Relaxed structures from a DFT study of these cases:
- a 2-atom Ag cluster on bare TiC(100)
- a single Ag adatom on bare TiC(100)
- a 3-atom Ag cluster on bare TiC(100)
- a 4-atom Ag cluster on bare TiC(100)
- a 5-atom Ag cluster on bare TiC(100)
- a 6-atom Ag cluster on bare TiC(100)

They can include metastable forms and reference structures, such as a clean host or a free molecule. Learned potentials proposed many of the starting structures, and made any amorphous part.

A slab (Ag2C52Ti52), relaxed in RPBE with the first 52 atoms held:
106
Lattice="11.0156 0 0 0 11.0156 0 0 0 25" pbc="T T F"
C 0 0 2
Ti 2.118 0.424 2
C 4.237 0.847 2
Ti 6.355 1.271 2
C 8.474 1.695 2
Ti 10.592 2.118 2
C 1.695 2.542 2
Ti 3.813 2.966 2
C 5.932 3.389 2
Ti 8.05 3.813 2
C 10.168 4.237 2
Ti 1.271 4.66 2
C 3.389 5.084 2
Ti 5.508 5.508 2
C 7.626 5.932 2
Ti 9.745 6.355 2
C 0.847 6.779 2
Ti 2.966 7.202 2
C 5.084 7.626 2
Ti 7.202 8.05 2
C 9.321 8.474 2
Ti 0.424 8.897 2
C 2.542 9.321 2
Ti 4.66 9.745 2
C 6.779 10.168 2
Ti 8.897 10.592 2
Ti 0 0 4.16
C 2.118 0.424 4.16
Ti 4.237 0.847 4.16
C 6.355 1.271 4.16
Ti 8.474 1.695 4.16
C 10.592 2.118 4.16
Ti 1.695 2.542 4.16
C 3.813 2.966 4.16
Ti 5.932 3.389 4.16
C 8.05 3.813 4.16
Ti 10.168 4.237 4.16
C 1.271 4.66 4.16
Ti 3.389 5.084 4.16
C 5.508 5.508 4.16
Ti 7.626 5.932 4.16
C 9.745 6.355 4.16
Ti 0.847 6.779 4.16
C 2.966 7.202 4.16
Ti 5.084 7.626 4.16
C 7.202 8.05 4.16
Ti 9.321 8.474 4.16
C 0.424 8.897 4.16
Ti 2.542 9.321 4.16
C 4.66 9.745 4.16
Ti 6.779 10.168 4.16
C 8.897 10.592 4.16
C 0.001 0 6.347
Ti 2.117 0.423 6.322
Ti 6.355 1.271 6.33
Ti 10.593 2.119 6.322
C 1.694 2.542 6.347
Ti 3.812 2.966 6.324
Ti 8.05 3.814 6.324
C 10.169 4.237 6.347
Ti 1.271 4.661 6.322
C 3.389 5.084 6.347
Ti 5.507 5.509 6.322
C 7.626 5.932 6.347
Ti 9.745 6.356 6.322
C 0.847 6.779 6.347
Ti 2.965 7.202 6.322
C 5.084 7.625 6.347
Ti 7.203 8.049 6.322
C 9.321 8.473 6.347
Ti 0.424 8.897 6.322
C 2.542 9.32 6.347
Ti 4.66 9.744 6.325
Ti 8.898 10.592 6.325
C 4.238 0.847 6.354
C 8.472 1.695 6.354
C 5.932 3.388 6.354
C 6.779 10.17 6.354
Ti 4.22 0.844 8.46
Ti 8.49 1.698 8.46
Ti 1.693 2.544 8.452
Ti 5.928 3.406 8.458
Ti 10.17 4.239 8.452
Ti 3.387 5.086 8.452
Ti 7.628 5.933 8.452
Ti 0.847 6.779 8.452
Ti 5.082 7.625 8.452
Ti 9.324 8.472 8.452
Ti 2.541 9.318 8.452
Ti 6.782 10.152 8.461
Ti 0.001 11.014 8.452
C 2.116 0.423 8.573
C 6.355 1.272 8.586
C 10.594 2.119 8.573
C 3.806 2.971 8.571
C 8.055 3.821 8.571
C 1.27 4.662 8.574
C 5.507 5.51 8.573
C 9.746 6.356 8.574
C 2.964 7.202 8.574
C 7.203 8.048 8.573
C 0.425 8.896 8.574
C 4.656 9.737 8.572
C 8.905 10.587 8.571
Ag 6.362 1.259 10.816
Ag 6.385 1.189 13.445

A slab (Ag2C52Ti52), relaxed in PBEsol with the first 52 atoms held:
106
Lattice="11.0156 0 0 0 11.0156 0 0 0 25" pbc="T T F"
C 0 0 2
Ti 2.118 0.424 2
C 4.237 0.847 2
Ti 6.355 1.271 2
C 8.474 1.695 2
Ti 10.592 2.118 2
C 1.695 2.542 2
Ti 3.813 2.966 2
C 5.932 3.389 2
Ti 8.05 3.813 2
C 10.168 4.237 2
Ti 1.271 4.66 2
C 3.389 5.084 2
Ti 5.508 5.508 2
C 7.626 5.932 2
Ti 9.745 6.355 2
C 0.847 6.779 2
Ti 2.966 7.202 2
C 5.084 7.626 2
Ti 7.202 8.05 2
C 9.321 8.474 2
Ti 0.424 8.897 2
C 2.542 9.321 2
Ti 4.66 9.745 2
C 6.779 10.168 2
Ti 8.897 10.592 2
Ti 0 0 4.16
C 2.118 0.424 4.16
Ti 4.237 0.847 4.16
C 6.355 1.271 4.16
Ti 8.474 1.695 4.16
C 10.592 2.118 4.16
Ti 1.695 2.542 4.16
C 3.813 2.966 4.16
Ti 5.932 3.389 4.16
C 8.05 3.813 4.16
Ti 10.168 4.237 4.16
C 1.271 4.66 4.16
Ti 3.389 5.084 4.16
C 5.508 5.508 4.16
Ti 7.626 5.932 4.16
C 9.745 6.355 4.16
Ti 0.847 6.779 4.16
C 2.966 7.202 4.16
Ti 5.084 7.626 4.16
C 7.202 8.05 4.16
Ti 9.321 8.474 4.16
C 0.424 8.897 4.16
Ti 2.542 9.321 4.16
C 4.66 9.745 4.16
Ti 6.779 10.168 4.16
C 8.897 10.592 4.16
C 0.001 0 6.293
Ti 2.117 0.423 6.274
C 4.236 0.847 6.298
Ti 6.355 1.271 6.283
C 8.474 1.695 6.298
Ti 10.594 2.119 6.274
C 1.694 2.542 6.293
Ti 3.812 2.967 6.275
C 5.931 3.39 6.298
Ti 8.051 3.814 6.275
C 10.169 4.237 6.293
Ti 1.271 4.661 6.274
C 3.389 5.084 6.293
Ti 5.507 5.51 6.274
C 7.627 5.932 6.293
Ti 9.745 6.356 6.274
C 0.847 6.779 6.293
Ti 2.965 7.202 6.274
C 5.084 7.625 6.293
Ti 7.203 8.048 6.274
C 9.322 8.473 6.293
Ti 0.424 8.896 6.274
C 2.542 9.32 6.293
Ti 4.66 9.744 6.276
C 6.779 10.168 6.298
Ti 8.898 10.591 6.276
Ti 4.218 0.844 8.36
C 6.355 1.274 8.443
Ti 8.492 1.699 8.36
Ti 1.693 2.544 8.354
Ti 5.928 3.407 8.359
Ti 10.17 4.24 8.354
Ti 3.387 5.086 8.354
Ti 7.628 5.933 8.354
Ti 0.847 6.779 8.354
Ti 5.082 7.624 8.354
Ti 9.324 8.472 8.354
Ti 2.541 9.318 8.354
Ti 6.783 10.15 8.361
Ti 0.001 11.013 8.354
C 2.116 0.423 8.461
C 10.594 2.119 8.461
C 3.807 2.97 8.462
C 8.054 3.82 8.462
C 1.27 4.662 8.463
C 5.507 5.51 8.461
C 9.746 6.356 8.463
C 2.964 7.202 8.463
C 7.203 8.048 8.461
C 0.425 8.896 8.463
C 4.656 9.738 8.461
C 8.904 10.588 8.461
Ag 6.361 1.239 10.565
Ag 6.372 1.168 13.107

A slab (Ag3C52Ti52), relaxed in r2SCAN+rVV10 with the first 52 atoms held:
107
Lattice="11.0156 0 0 0 11.0156 0 0 0 25" pbc="T T F"
C 0 0 2
Ti 2.118 0.424 2
C 4.237 0.847 2
Ti 6.355 1.271 2
C 8.474 1.695 2
Ti 10.592 2.118 2
C 1.695 2.542 2
Ti 3.813 2.966 2
C 5.932 3.389 2
Ti 8.05 3.813 2
C 10.168 4.237 2
Ti 1.271 4.66 2
C 3.389 5.084 2
Ti 5.508 5.508 2
C 7.626 5.932 2
Ti 9.745 6.355 2
C 0.847 6.779 2
Ti 2.966 7.202 2
C 5.084 7.626 2
Ti 7.202 8.05 2
C 9.321 8.474 2
Ti 0.424 8.897 2
C 2.542 9.321 2
Ti 4.66 9.745 2
C 6.779 10.168 2
Ti 8.897 10.592 2
Ti 0 0 4.16
C 2.118 0.424 4.16
Ti 4.237 0.847 4.16
C 6.355 1.271 4.16
Ti 8.474 1.695 4.16
C 10.592 2.118 4.16
Ti 1.695 2.542 4.16
C 3.813 2.966 4.16
Ti 5.932 3.389 4.16
C 8.05 3.813 4.16
Ti 10.168 4.237 4.16
C 1.271 4.66 4.16
Ti 3.389 5.084 4.16
C 5.508 5.508 4.16
Ti 7.626 5.932 4.16
C 9.745 6.355 4.16
Ti 0.847 6.779 4.16
C 2.966 7.202 4.16
Ti 5.084 7.626 4.16
C 7.202 8.05 4.16
Ti 9.321 8.474 4.16
C 0.424 8.897 4.16
Ti 2.542 9.321 4.16
C 4.66 9.745 4.16
Ti 6.779 10.168 4.16
C 8.897 10.592 4.16
Ti 2.125 0.421 6.291
C 4.236 0.846 6.318
Ti 6.355 1.27 6.296
C 8.475 1.695 6.324
Ti 10.593 2.119 6.303
C 1.699 2.543 6.317
Ti 3.811 2.966 6.291
C 5.933 3.391 6.323
Ti 8.047 3.814 6.299
C 10.167 4.239 6.329
Ti 1.276 4.666 6.291
C 3.387 5.085 6.317
Ti 5.506 5.51 6.294
C 7.625 5.93 6.325
Ti 9.743 6.359 6.296
C 0.848 6.781 6.319
Ti 2.966 7.203 6.294
C 5.083 7.625 6.317
Ti 7.201 8.047 6.295
C 9.319 8.474 6.325
Ti 0.426 8.894 6.295
C 2.544 9.32 6.318
Ti 4.657 9.742 6.293
C 6.781 10.167 6.323
Ti 8.895 10.59 6.299
C 0 11.014 6.329
Ti 4.238 0.845 8.394
Ti 8.464 1.693 8.402
Ti 1.714 2.546 8.387
Ti 5.904 3.397 8.39
Ti 10.187 4.271 8.393
Ti 3.388 5.089 8.396
Ti 7.617 5.94 8.402
Ti 0.852 6.783 8.397
Ti 5.079 7.623 8.396
Ti 9.319 8.464 8.403
Ti 2.547 9.316 8.398
Ti 6.755 10.15 8.391
Ti 0.031 10.991 8.392
C 2.126 0.416 8.506
C 6.336 1.267 8.5
C 10.643 2.129 8.479
C 3.816 2.97 8.498
C 8.035 3.839 8.546
C 1.276 4.67 8.505
C 5.498 5.511 8.502
C 9.748 6.359 8.505
C 2.966 7.204 8.503
C 7.193 8.045 8.505
C 0.43 8.894 8.501
C 4.659 9.74 8.499
C 8.893 10.561 8.546
Ag 8.47 0.264 10.73
Ag 10.459 2.091 10.662
Ag 7.919 3.011 10.731

A slab (Ag3C52Ti52), relaxed in r2SCAN+rVV10 with the first 52 atoms held:
107
Lattice="11.0156 0 0 0 11.0156 0 0 0 25" pbc="T T F"
C 0 0 2
Ti 2.118 0.424 2
C 4.237 0.847 2
Ti 6.355 1.271 2
C 8.474 1.695 2
Ti 10.592 2.118 2
C 1.695 2.542 2
Ti 3.813 2.966 2
C 5.932 3.389 2
Ti 8.05 3.813 2
C 10.168 4.237 2
Ti 1.271 4.66 2
C 3.389 5.084 2
Ti 5.508 5.508 2
C 7.626 5.932 2
Ti 9.745 6.355 2
C 0.847 6.779 2
Ti 2.966 7.202 2
C 5.084 7.626 2
Ti 7.202 8.05 2
C 9.321 8.474 2
Ti 0.424 8.897 2
C 2.542 9.321 2
Ti 4.66 9.745 2
C 6.779 10.168 2
Ti 8.897 10.592 2
Ti 0 0 4.16
C 2.118 0.424 4.16
Ti 4.237 0.847 4.16
C 6.355 1.271 4.16
Ti 8.474 1.695 4.16
C 10.592 2.118 4.16
Ti 1.695 2.542 4.16
C 3.813 2.966 4.16
Ti 5.932 3.389 4.16
C 8.05 3.813 4.16
Ti 10.168 4.237 4.16
C 1.271 4.66 4.16
Ti 3.389 5.084 4.16
C 5.508 5.508 4.16
Ti 7.626 5.932 4.16
C 9.745 6.355 4.16
Ti 0.847 6.779 4.16
C 2.966 7.202 4.16
Ti 5.084 7.626 4.16
C 7.202 8.05 4.16
Ti 9.321 8.474 4.16
C 0.424 8.897 4.16
Ti 2.542 9.321 4.16
C 4.66 9.745 4.16
Ti 6.779 10.168 4.16
C 8.897 10.592 4.16
C 11.014 0.002 6.33
Ti 2.123 0.429 6.291
C 4.235 0.848 6.317
Ti 6.353 1.274 6.294
C 8.472 1.693 6.325
Ti 10.591 2.123 6.296
C 1.695 2.544 6.319
Ti 3.813 2.966 6.294
C 5.931 3.388 6.317
Ti 8.049 3.81 6.295
C 10.166 4.238 6.325
Ti 1.273 4.657 6.295
C 3.391 5.083 6.318
Ti 5.504 5.505 6.293
C 7.628 5.93 6.323
Ti 9.742 6.354 6.3
C 0.847 6.777 6.329
Ti 2.973 7.2 6.291
C 5.083 7.625 6.318
Ti 7.202 8.049 6.296
C 9.322 8.473 6.324
Ti 0.424 8.897 6.303
C 2.546 9.322 6.317
Ti 4.658 9.745 6.291
C 6.78 10.17 6.323
Ti 8.894 10.593 6.299
Ti 0.019 0.034 8.393
Ti 4.236 0.853 8.396
Ti 8.464 1.703 8.403
Ti 1.7 2.547 8.397
Ti 5.926 3.387 8.396
Ti 10.166 4.227 8.403
Ti 3.395 5.079 8.398
Ti 7.603 5.913 8.391
Ti 0.879 6.754 8.392
Ti 5.085 7.624 8.394
Ti 9.31 8.471 8.402
Ti 2.562 9.325 8.387
Ti 6.752 10.176 8.39
C 2.123 0.433 8.503
C 6.345 1.275 8.5
C 10.595 2.122 8.504
C 3.813 2.967 8.502
C 8.041 3.808 8.504
C 1.277 4.657 8.5
C 5.506 5.503 8.498
C 9.741 6.325 8.545
C 2.972 7.195 8.505
C 7.184 8.046 8.499
C 0.475 8.908 8.478
C 4.663 9.749 8.497
C 8.882 10.618 8.545
Ag 9.32 7.044 10.73
Ag 0.297 8.87 10.662
Ag 8.771 9.792 10.729

A slab (Ag3C52Ti52), relaxed in r2SCAN+rVV10 with the first 52 atoms held:
107
Lattice="11.0156 0 0 0 11.0156 0 0 0 25" pbc="T T F"
C 0 0 2
Ti 2.118 0.424 2
C 4.237 0.847 2
Ti 6.355 1.271 2
C 8.474 1.695 2
Ti 10.592 2.118 2
C 1.695 2.542 2
Ti 3.813 2.966 2
C 5.932 3.389 2
Ti 8.05 3.813 2
C 10.168 4.237 2
Ti 1.271 4.66 2
C 3.389 5.084 2
Ti 5.508 5.508 2
C 7.626 5.932 2
Ti 9.745 6.355 2
C 0.847 6.779 2
Ti 2.966 7.202 2
C 5.084 7.626 2
Ti 7.202 8.05 2
C 9.321 8.474 2
Ti 0.424 8.897 2
C 2.542 9.321 2
Ti 4.66 9.745 2
C 6.779 10.168 2
Ti 8.897 10.592 2
Ti 0 0 4.16
C 2.118 0.424 4.16
Ti 4.237 0.847 4.16
C 6.355 1.271 4.16
Ti 8.474 1.695 4.16
C 10.592 2.118 4.16
Ti 1.695 2.542 4.16
C 3.813 2.966 4.16
Ti 5.932 3.389 4.16
C 8.05 3.813 4.16
Ti 10.168 4.237 4.16
C 1.271 4.66 4.16
Ti 3.389 5.084 4.16
C 5.508 5.508 4.16
Ti 7.626 5.932 4.16
C 9.745 6.355 4.16
Ti 0.847 6.779 4.16
C 2.966 7.202 4.16
Ti 5.084 7.626 4.16
C 7.202 8.05 4.16
Ti 9.321 8.474 4.16
C 0.424 8.897 4.16
Ti 2.542 9.321 4.16
C 4.66 9.745 4.16
Ti 6.779 10.168 4.16
C 8.897 10.592 4.16
C -0.001 0.001 6.318
Ti 2.115 0.427 6.293
C 4.236 0.847 6.322
Ti 6.356 1.276 6.292
C 8.474 1.696 6.318
Ti 10.592 2.12 6.294
C 1.694 2.542 6.317
Ti 3.811 2.969 6.293
C 5.931 3.389 6.318
Ti 8.052 3.81 6.293
C 10.169 4.237 6.317
Ti 1.27 4.659 6.294
C 3.389 5.083 6.318
Ti 5.507 5.502 6.292
C 7.627 5.932 6.322
Ti 9.747 6.352 6.293
C 0.848 6.778 6.318
Ti 2.961 7.199 6.292
C 5.084 7.627 6.329
Ti 7.204 8.048 6.3
C 9.321 8.472 6.323
Ti 0.424 8.897 6.291
C 2.542 9.322 6.323
Ti 4.658 9.746 6.3
C 6.779 10.168 6.329
Ti 8.902 10.595 6.292
Ti 0 0.005 8.396
Ti 4.226 0.871 8.392
Ti 8.479 1.7 8.397
Ti 1.691 2.545 8.397
Ti 5.931 3.389 8.396
Ti 10.172 4.234 8.397
Ti 3.385 5.079 8.397
Ti 7.637 5.908 8.392
Ti 0.848 6.774 8.396
Ti 5.063 7.594 8.392
Ti 9.344 8.473 8.393
Ti 2.519 9.322 8.393
Ti 6.8 10.201 8.392
C 2.109 0.43 8.505
C 6.358 1.277 8.503
C 10.591 2.12 8.502
C 3.811 2.967 8.501
C 8.052 3.811 8.501
C 1.271 4.658 8.502
C 5.505 5.501 8.503
C 9.753 6.349 8.505
C 2.961 7.197 8.503
C 7.226 8.034 8.507
C 0.424 8.897 8.499
C 4.637 9.76 8.507
C 8.901 10.597 8.503
Ag 7.061 8.14 10.656
Ag 4.798 9.649 10.656
Ag 5.925 8.888 12.928

A slab (Ag3C52Ti52), relaxed in RPBE with the first 52 atoms held:
107
Lattice="11.0156 0 0 0 11.0156 0 0 0 25" pbc="T T F"
C 0 0 2
Ti 2.118 0.424 2
C 4.237 0.847 2
Ti 6.355 1.271 2
C 8.474 1.695 2
Ti 10.592 2.118 2
C 1.695 2.542 2
Ti 3.813 2.966 2
C 5.932 3.389 2
Ti 8.05 3.813 2
C 10.168 4.237 2
Ti 1.271 4.66 2
C 3.389 5.084 2
Ti 5.508 5.508 2
C 7.626 5.932 2
Ti 9.745 6.355 2
C 0.847 6.779 2
Ti 2.966 7.202 2
C 5.084 7.626 2
Ti 7.202 8.05 2
C 9.321 8.474 2
Ti 0.424 8.897 2
C 2.542 9.321 2
Ti 4.66 9.745 2
C 6.779 10.168 2
Ti 8.897 10.592 2
Ti 0 0 4.16
C 2.118 0.424 4.16
Ti 4.237 0.847 4.16
C 6.355 1.271 4.16
Ti 8.474 1.695 4.16
C 10.592 2.118 4.16
Ti 1.695 2.542 4.16
C 3.813 2.966 4.16
Ti 5.932 3.389 4.16
C 8.05 3.813 4.16
Ti 10.168 4.237 4.16
C 1.271 4.66 4.16
Ti 3.389 5.084 4.16
C 5.508 5.508 4.16
Ti 7.626 5.932 4.16
C 9.745 6.355 4.16
Ti 0.847 6.779 4.16
C 2.966 7.202 4.16
Ti 5.084 7.626 4.16
C 7.202 8.05 4.16
Ti 9.321 8.474 4.16
C 0.424 8.897 4.16
Ti 2.542 9.321 4.16
C 4.66 9.745 4.16
Ti 6.779 10.168 4.16
C 8.897 10.592 4.16
Ti 2.124 0.421 6.316
C 4.236 0.847 6.345
Ti 6.357 1.271 6.324
Ti 10.591 2.118 6.331
C 1.698 2.543 6.347
Ti 3.812 2.966 6.316
Ti 8.048 3.812 6.326
Ti 1.275 4.665 6.316
C 3.388 5.085 6.345
Ti 5.506 5.51 6.319
Ti 9.743 6.359 6.321
C 0.848 6.781 6.346
Ti 2.966 7.203 6.319
C 5.083 7.625 6.345
Ti 7.201 8.048 6.32
Ti 0.425 8.894 6.321
C 2.544 9.32 6.345
Ti 4.657 9.742 6.317
Ti 8.895 10.593 6.326
C 11.014 -0.001 6.36
C 8.475 1.695 6.364
C 5.934 3.39 6.352
C 10.166 4.238 6.36
C 7.625 5.929 6.353
C 9.319 8.475 6.354
C 6.781 10.167 6.353
Ti 4.237 0.845 8.445
Ti 1.716 2.546 8.44
Ti 5.906 3.397 8.444
Ti 10.186 4.269 8.448
Ti 3.388 5.089 8.448
Ti 0.852 6.783 8.449
Ti 5.079 7.624 8.448
Ti 2.547 9.316 8.449
Ti 6.756 10.152 8.445
Ti 0.029 10.992 8.447
Ti 8.464 1.693 8.483
Ti 7.618 5.941 8.454
Ti 9.319 8.463 8.455
C 2.126 0.416 8.575
C 6.332 1.266 8.567
C 10.639 2.128 8.564
C 3.816 2.97 8.568
C 8.036 3.838 8.628
C 1.277 4.671 8.574
C 5.497 5.512 8.57
C 9.749 6.36 8.574
C 2.966 7.204 8.574
C 7.193 8.044 8.575
C 0.431 8.893 8.57
C 4.659 9.739 8.569
C 8.894 10.562 8.629
Ag 10.512 2.101 10.811
Ag 8.472 0.229 10.905
Ag 7.909 3.046 10.906

A slab (Ag3C52Ti52), relaxed in PBEsol with the first 52 atoms held:
107
Lattice="11.0156 0 0 0 11.0156 0 0 0 25" pbc="T T F"
C 0 0 2
Ti 2.118 0.424 2
C 4.237 0.847 2
Ti 6.355 1.271 2
C 8.474 1.695 2
Ti 10.592 2.118 2
C 1.695 2.542 2
Ti 3.813 2.966 2
C 5.932 3.389 2
Ti 8.05 3.813 2
C 10.168 4.237 2
Ti 1.271 4.66 2
C 3.389 5.084 2
Ti 5.508 5.508 2
C 7.626 5.932 2
Ti 9.745 6.355 2
C 0.847 6.779 2
Ti 2.966 7.202 2
C 5.084 7.626 2
Ti 7.202 8.05 2
C 9.321 8.474 2
Ti 0.424 8.897 2
C 2.542 9.321 2
Ti 4.66 9.745 2
C 6.779 10.168 2
Ti 8.897 10.592 2
Ti 0 0 4.16
C 2.118 0.424 4.16
Ti 4.237 0.847 4.16
C 6.355 1.271 4.16
Ti 8.474 1.695 4.16
C 10.592 2.118 4.16
Ti 1.695 2.542 4.16
C 3.813 2.966 4.16
Ti 5.932 3.389 4.16
C 8.05 3.813 4.16
Ti 10.168 4.237 4.16
C 1.271 4.66 4.16
Ti 3.389 5.084 4.16
C 5.508 5.508 4.16
Ti 7.626 5.932 4.16
C 9.745 6.355 4.16
Ti 0.847 6.779 4.16
C 2.966 7.202 4.16
Ti 5.084 7.626 4.16
C 7.202 8.05 4.16
Ti 9.321 8.474 4.16
C 0.424 8.897 4.16
Ti 2.542 9.321 4.16
C 4.66 9.745 4.16
Ti 6.779 10.168 4.16
C 8.897 10.592 4.16
Ti 2.125 0.421 6.269
C 4.236 0.846 6.292
Ti 6.354 1.27 6.273
C 8.475 1.695 6.297
Ti 10.594 2.119 6.281
C 1.699 2.543 6.293
Ti 3.811 2.966 6.269
C 5.933 3.391 6.298
Ti 8.047 3.815 6.279
C 10.167 4.239 6.305
Ti 1.276 4.665 6.269
C 3.388 5.085 6.292
Ti 5.506 5.51 6.271
C 7.625 5.93 6.299
Ti 9.743 6.36 6.273
C 0.848 6.781 6.293
Ti 2.966 7.203 6.271
C 5.083 7.625 6.292
Ti 7.201 8.047 6.272
C 9.319 8.474 6.3
Ti 0.426 8.893 6.272
C 2.544 9.32 6.292
Ti 4.657 9.742 6.27
C 6.78 10.167 6.298
Ti 8.895 10.589 6.279
C 0 11.013 6.304
Ti 4.237 0.845 8.35
Ti 1.717 2.547 8.346
Ti 5.903 3.398 8.348
Ti 6.754 10.15 8.349
Ti 8.463 1.693 8.351
C 10.648 2.13 8.436
Ti 10.188 4.273 8.351
Ti 3.388 5.09 8.351
Ti 7.617 5.942 8.358
Ti 0.853 6.783 8.352
Ti 5.078 7.624 8.351
Ti 9.319 8.462 8.359
Ti 2.547 9.316 8.352
Ti 0.032 10.989 8.35
C 2.127 0.416 8.467
C 6.333 1.266 8.463
C 3.816 2.971 8.459
C 8.034 3.843 8.509
C 1.277 4.671 8.466
C 5.497 5.512 8.463
C 9.749 6.359 8.466
C 2.966 7.204 8.463
C 7.192 8.045 8.467
C 0.431 8.893 8.462
C 4.658 9.739 8.46
C 8.894 10.557 8.509
Ag 8.472 0.265 10.64
Ag 10.447 2.089 10.575
Ag 7.921 3.011 10.64

A slab (Ag3C52Ti52), relaxed in RPBE with the first 52 atoms held:
107
Lattice="11.0156 0 0 0 11.0156 0 0 0 25" pbc="T T F"
C 0 0 2
Ti 2.118 0.424 2
C 4.237 0.847 2
Ti 6.355 1.271 2
C 8.474 1.695 2
Ti 10.592 2.118 2
C 1.695 2.542 2
Ti 3.813 2.966 2
C 5.932 3.389 2
Ti 8.05 3.813 2
C 10.168 4.237 2
Ti 1.271 4.66 2
C 3.389 5.084 2
Ti 5.508 5.508 2
C 7.626 5.932 2
Ti 9.745 6.355 2
C 0.847 6.779 2
Ti 2.966 7.202 2
C 5.084 7.626 2
Ti 7.202 8.05 2
C 9.321 8.474 2
Ti 0.424 8.897 2
C 2.542 9.321 2
Ti 4.66 9.745 2
C 6.779 10.168 2
Ti 8.897 10.592 2
Ti 0 0 4.16
C 2.118 0.424 4.16
Ti 4.237 0.847 4.16
C 6.355 1.271 4.16
Ti 8.474 1.695 4.16
C 10.592 2.118 4.16
Ti 1.695 2.542 4.16
C 3.813 2.966 4.16
Ti 5.932 3.389 4.16
C 8.05 3.813 4.16
Ti 10.168 4.237 4.16
C 1.271 4.66 4.16
Ti 3.389 5.084 4.16
C 5.508 5.508 4.16
Ti 7.626 5.932 4.16
C 9.745 6.355 4.16
Ti 0.847 6.779 4.16
C 2.966 7.202 4.16
Ti 5.084 7.626 4.16
C 7.202 8.05 4.16
Ti 9.321 8.474 4.16
C 0.424 8.897 4.16
Ti 2.542 9.321 4.16
C 4.66 9.745 4.16
Ti 6.779 10.168 4.16
C 8.897 10.592 4.16
C -0.001 0.001 6.345
Ti 2.116 0.426 6.319
Ti 6.356 1.275 6.32
C 8.474 1.696 6.345
Ti 10.593 2.12 6.32
C 1.694 2.542 6.345
Ti 3.811 2.968 6.318
C 5.931 3.389 6.346
Ti 8.052 3.81 6.318
C 10.169 4.236 6.345
Ti 1.27 4.659 6.32
C 3.389 5.082 6.345
Ti 5.507 5.503 6.32
Ti 9.747 6.352 6.319
C 0.848 6.778 6.345
Ti 2.962 7.199 6.32
Ti 7.204 8.049 6.329
Ti 0.424 8.897 6.317
Ti 4.659 9.746 6.329
Ti 8.901 10.595 6.32
C 4.236 0.846 6.352
C 7.627 5.933 6.352
C 5.085 7.628 6.363
C 9.32 8.472 6.353
C 2.543 9.322 6.353
C 6.778 10.167 6.363
Ti 0 0.005 8.447
Ti 4.227 0.871 8.446
Ti 8.479 1.701 8.448
Ti 1.691 2.545 8.449
Ti 5.931 3.389 8.447
Ti 10.172 4.234 8.449
Ti 3.384 5.078 8.448
Ti 7.636 5.908 8.446
Ti 0.847 6.774 8.447
Ti 9.344 8.473 8.447
Ti 2.519 9.322 8.447
Ti 5.064 7.595 8.452
Ti 6.799 10.199 8.452
C 2.108 0.431 8.576
C 6.359 1.28 8.574
C 10.592 2.12 8.575
C 3.811 2.967 8.574
C 8.052 3.811 8.574
C 1.271 4.658 8.575
C 5.504 5.499 8.574
C 9.755 6.347 8.576
C 2.96 7.195 8.574
C 7.225 8.035 8.598
C 0.424 8.897 8.573
C 4.638 9.76 8.598
C 8.903 10.599 8.574
Ag 7.086 8.124 10.802
Ag 4.774 9.666 10.802
Ag 5.929 8.893 13.156

A slab (Ag3C52Ti52), relaxed in PBEsol with the first 52 atoms held:
107
Lattice="11.0156 0 0 0 11.0156 0 0 0 25" pbc="T T F"
C 0 0 2
Ti 2.118 0.424 2
C 4.237 0.847 2
Ti 6.355 1.271 2
C 8.474 1.695 2
Ti 10.592 2.118 2
C 1.695 2.542 2
Ti 3.813 2.966 2
C 5.932 3.389 2
Ti 8.05 3.813 2
C 10.168 4.237 2
Ti 1.271 4.66 2
C 3.389 5.084 2
Ti 5.508 5.508 2
C 7.626 5.932 2
Ti 9.745 6.355 2
C 0.847 6.779 2
Ti 2.966 7.202 2
C 5.084 7.626 2
Ti 7.202 8.05 2
C 9.321 8.474 2
Ti 0.424 8.897 2
C 2.542 9.321 2
Ti 4.66 9.745 2
C 6.779 10.168 2
Ti 8.897 10.592 2
Ti 0 0 4.16
C 2.118 0.424 4.16
Ti 4.237 0.847 4.16
C 6.355 1.271 4.16
Ti 8.474 1.695 4.16
C 10.592 2.118 4.16
Ti 1.695 2.542 4.16
C 3.813 2.966 4.16
Ti 5.932 3.389 4.16
C 8.05 3.813 4.16
Ti 10.168 4.237 4.16
C 1.271 4.66 4.16
Ti 3.389 5.084 4.16
C 5.508 5.508 4.16
Ti 7.626 5.932 4.16
C 9.745 6.355 4.16
Ti 0.847 6.779 4.16
C 2.966 7.202 4.16
Ti 5.084 7.626 4.16
C 7.202 8.05 4.16
Ti 9.321 8.474 4.16
C 0.424 8.897 4.16
Ti 2.542 9.321 4.16
C 4.66 9.745 4.16
Ti 6.779 10.168 4.16
C 8.897 10.592 4.16
C -0.001 0.001 6.292
Ti 2.116 0.427 6.272
C 4.235 0.847 6.298
Ti 6.356 1.276 6.272
C 8.475 1.696 6.293
Ti 10.593 2.12 6.272
C 1.694 2.543 6.292
Ti 3.811 2.969 6.271
C 5.932 3.389 6.293
Ti 8.052 3.81 6.271
C 10.169 4.236 6.292
Ti 1.27 4.659 6.272
C 3.388 5.083 6.293
Ti 5.507 5.502 6.272
C 7.628 5.932 6.298
Ti 9.747 6.352 6.272
C 0.848 6.778 6.292
Ti 2.961 7.199 6.272
C 5.084 7.626 6.305
Ti 7.204 8.048 6.281
C 9.321 8.472 6.298
Ti 0.424 8.897 6.27
C 2.542 9.322 6.298
Ti 4.658 9.746 6.281
C 6.779 10.168 6.305
Ti 8.902 10.595 6.272
Ti 0 0.005 8.351
Ti 4.226 0.872 8.351
Ti 8.479 1.7 8.352
Ti 1.691 2.545 8.352
Ti 5.931 3.389 8.351
Ti 10.172 4.234 8.352
Ti 3.384 5.079 8.352
Ti 7.637 5.907 8.351
Ti 0.847 6.774 8.351
Ti 5.062 7.593 8.351
Ti 9.345 8.473 8.351
Ti 2.518 9.322 8.351
Ti 6.801 10.201 8.351
C 2.108 0.431 8.466
C 6.358 1.28 8.464
C 10.592 2.12 8.464
C 3.81 2.968 8.463
C 8.053 3.81 8.463
C 1.271 4.658 8.464
C 5.505 5.499 8.464
C 9.755 6.347 8.466
C 2.96 7.196 8.464
C 7.229 8.032 8.466
C 0.424 8.897 8.461
C 4.634 9.763 8.466
C 8.903 10.599 8.464
Ag 7.055 8.146 10.572
Ag 4.806 9.645 10.572
Ag 5.928 8.892 12.836
